Relaxed structures: I-4 ZnAl2Se4(100) on Cm InGa3N4(010) [wurtzite (11-20)]

1 cell of ZnAl2Se4(100) on 1 of InGa3N4(010), with [010] along [001]; the film is strained by +2.4% and −1.7% in the plane and +0.1% along its normal. The learned potential PET-MAD placed the film on the substrate, for up to three pairs of terminations. DFT then relaxed up to 6 Å on each side of the interface, with the rest of the substrate held and the rest of the film rigid, and the same atoms of each slab alone.

The interface (14 Al, 42 Ga, 14 In, 56 N, 28 Se and 7 Zn atoms), relaxed in r2SCAN+rVV10:
161
Lattice="5.6767 0 0 0.0513 10.6655 0 0 0 56" pbc="T T F"
N 0.993 0.773 6.769
In 2.765 5.261 6.921
N 0.87 6.091 6.927
N 2.895 3.227 6.981
N 2.797 8.745 7.11
Ga 1.182 2.551 7.223
Ga 2.637 10.587 7.193
Ga 1.158 7.874 7.274
In 5.63 0.019 8.444
Ga 5.699 5.362 8.51
N 3.924 6.105 8.472
N 3.65 0.702 8.586
Ga 3.817 2.658 8.56
N 0.016 3.348 8.572
Ga 3.828 8.039 8.581
N 5.69 8.57 8.639
Ga 2.792 0.013 10.226
N 1.018 0.766 10.153
Ga 0.97 2.702 10.239
N 2.871 3.216 10.217
In 2.882 5.346 10.17
N 0.857 5.998 10.194
Ga 0.977 7.957 10.249
N 2.851 8.668 10.233
In 0.002 0 11.832
N 3.672 0.67 11.832
Ga 3.78 2.625 11.832
N 5.662 3.346 11.832
Ga 5.674 5.354 11.832
N 3.914 6.117 11.832
Ga 3.816 8.043 11.832
N 0.043 8.541 11.832
Ga 2.81 0.021 13.464
N 1.05 0.784 13.464
Ga 0.952 2.711 13.464
N 2.856 3.208 13.464
In 2.866 5.333 13.464
N 0.859 6.002 13.464
Ga 0.968 7.957 13.464
N 2.85 8.679 13.464
In 0.002 0 15.095
N 3.672 0.67 15.095
Ga 3.78 2.625 15.095
N 5.662 3.346 15.095
Ga 5.674 5.354 15.095
N 3.914 6.117 15.095
Ga 3.816 8.043 15.095
N 0.043 8.541 15.095
Ga 2.81 0.021 16.727
N 1.05 0.784 16.727
Ga 0.952 2.711 16.727
N 2.856 3.208 16.727
In 2.866 5.333 16.727
N 0.859 6.002 16.727
Ga 0.968 7.957 16.727
N 2.85 8.679 16.727
In 0.002 0 18.359
N 3.672 0.67 18.359
Ga 3.78 2.625 18.359
N 5.662 3.346 18.359
Ga 5.674 5.354 18.359
N 3.914 6.117 18.359
Ga 3.816 8.043 18.359
N 0.043 8.541 18.359
Ga 2.81 0.021 19.991
N 1.05 0.784 19.991
Ga 0.952 2.711 19.991
N 2.856 3.208 19.991
In 2.866 5.333 19.991
N 0.859 6.002 19.991
Ga 0.968 7.957 19.991
N 2.85 8.679 19.991
In 0.002 0 21.622
N 3.672 0.67 21.622
Ga 3.78 2.625 21.622
N 5.662 3.346 21.622
Ga 5.674 5.354 21.622
N 3.914 6.117 21.622
Ga 3.816 8.043 21.622
N 0.043 8.541 21.622
Ga 2.81 0.021 23.254
N 1.05 0.784 23.254
Ga 0.952 2.711 23.254
N 2.856 3.208 23.254
In 2.866 5.333 23.254
N 0.859 6.002 23.254
Ga 0.968 7.957 23.254
N 2.85 8.679 23.254
N 5.63 3.352 24.796
Ga 3.852 8.031 24.845
In 5.668 0.02 24.916
N 3.657 0.678 24.855
Ga 3.76 2.64 24.855
Ga 5.684 5.338 24.878
N 0.07 8.548 24.868
N 3.906 6.094 24.996
Ga 0.883 2.717 26.442
N 2.742 3.258 26.416
Ga 2.805 0.049 26.513
N 0.913 6.072 26.528
Ga 1.034 8.029 26.523
N 2.91 8.663 26.503
N 1.027 0.793 26.573
In 2.901 5.341 26.721
N 5.385 3.48 27.747
Ga 3.766 2.523 27.906
Ga 5.608 5.271 27.936
Ga 4.118 8.056 27.879
N 3.651 0.672 28.048
N 0.163 8.636 28.108
In 5.665 0.039 28.256
N 4.056 6.261 28.589
Se 2.297 4.025 29.666
Se 5.313 1.657 30.263
Al 3.732 5.74 30.368
Al 1.043 3.065 31.374
Zn 4.007 0.594 31.814
Se 2.506 7.172 32.037
Se 5.156 4.673 32.176
Se 5.432 9.425 32.441
Se 2.367 1.797 32.937
Zn 1.046 5.845 33.614
Al 3.851 8.207 33.731
Al 0.952 0.179 33.944
Se 5.201 1.718 35.112
Se 2.406 4.346 35.131
Se 5.269 7.052 35.244
Se 2.427 9.45 35.233
Zn 3.798 0.338 36.545
Al 0.974 2.997 36.544
Al 3.822 5.653 36.543
Se 5.176 4.259 37.95
Se 2.41 7.066 37.867
Se 5.324 9.585 37.92
Se 2.385 1.731 38.006
Al 0.958 0.32 39.316
Zn 0.986 5.671 39.319
Al 3.837 8.33 39.318
Se 5.223 1.733 40.641
Se 2.46 4.253 40.693
Se 2.363 9.592 40.723
Se 5.249 7.064 40.779
Zn 3.798 0.338 42.092
Al 0.974 2.997 42.091
Al 3.822 5.653 42.09
Se 2.41 7.066 43.414
Se 5.176 4.259 43.496
Se 5.324 9.585 43.466
Se 2.383 1.723 43.551
Zn 0.998 5.695 44.847
Al 0.946 0.308 44.874
Al 3.826 8.342 44.861
Se 5.309 1.763 46.228
Se 2.343 4.229 46.266
Se 5.253 7.087 46.34
Se 2.36 9.579 46.286
Al 4.191 5.2 47.299
Zn 3.445 0.792 47.388
Al 1.006 2.927 47.915
Se 5.257 4.38 49.129
Se 2.326 1.584 49.237

The strained slab of I-4 ZnAl2Se4(100) alone (14 Al, 28 Se and 7 Zn atoms), relaxed in r2SCAN+rVV10:
49
Lattice="5.6767 0 0 0.0513 10.6655 0 0 0 33.6" pbc="T T F"
Se 5.304 1.596 6.896
Se 2.37 4.387 7.004
Al 0.948 2.939 8.223
Zn 4.168 0.806 8.733
Al 3.447 5.21 8.825
Se 2.409 7.106 9.786
Se 5.337 9.58 9.836
Se 2.312 1.762 9.908
Se 5.292 4.25 9.868
Al 0.985 0.3 11.245
Zn 0.969 5.724 11.277
Al 3.861 8.347 11.254
Se 5.23 1.726 12.561
Se 2.459 4.267 12.61
Se 5.256 7.091 12.733
Se 2.376 9.578 12.663
Zn 3.803 0.339 14.011
Al 0.978 2.998 14.011
Al 3.827 5.654 14.009
Se 2.415 7.067 15.333
Se 5.18 4.26 15.416
Se 5.329 9.586 15.386
Se 2.389 1.732 15.472
Al 0.963 0.321 16.783
Zn 0.99 5.672 16.785
Al 3.842 8.331 16.784
Se 5.227 1.734 18.107
Se 2.465 4.253 18.159
Se 5.253 7.065 18.245
Se 2.368 9.593 18.189
Zn 3.803 0.339 19.558
Al 0.978 2.998 19.557
Al 3.827 5.654 19.556
Se 2.415 7.067 20.88
Se 5.329 9.586 20.932
Se 2.388 1.724 21.017
Se 5.18 4.26 20.962
Al 0.95 0.309 22.34
Zn 1.003 5.696 22.313
Al 3.83 8.342 22.327
Se 5.313 1.764 23.695
Se 2.348 4.23 23.732
Se 5.258 7.087 23.806
Se 2.365 9.58 23.752
Al 4.195 5.201 24.765
Zn 3.45 0.793 24.855
Al 1.011 2.928 25.381
Se 5.262 4.381 26.595
Se 2.331 1.585 26.704
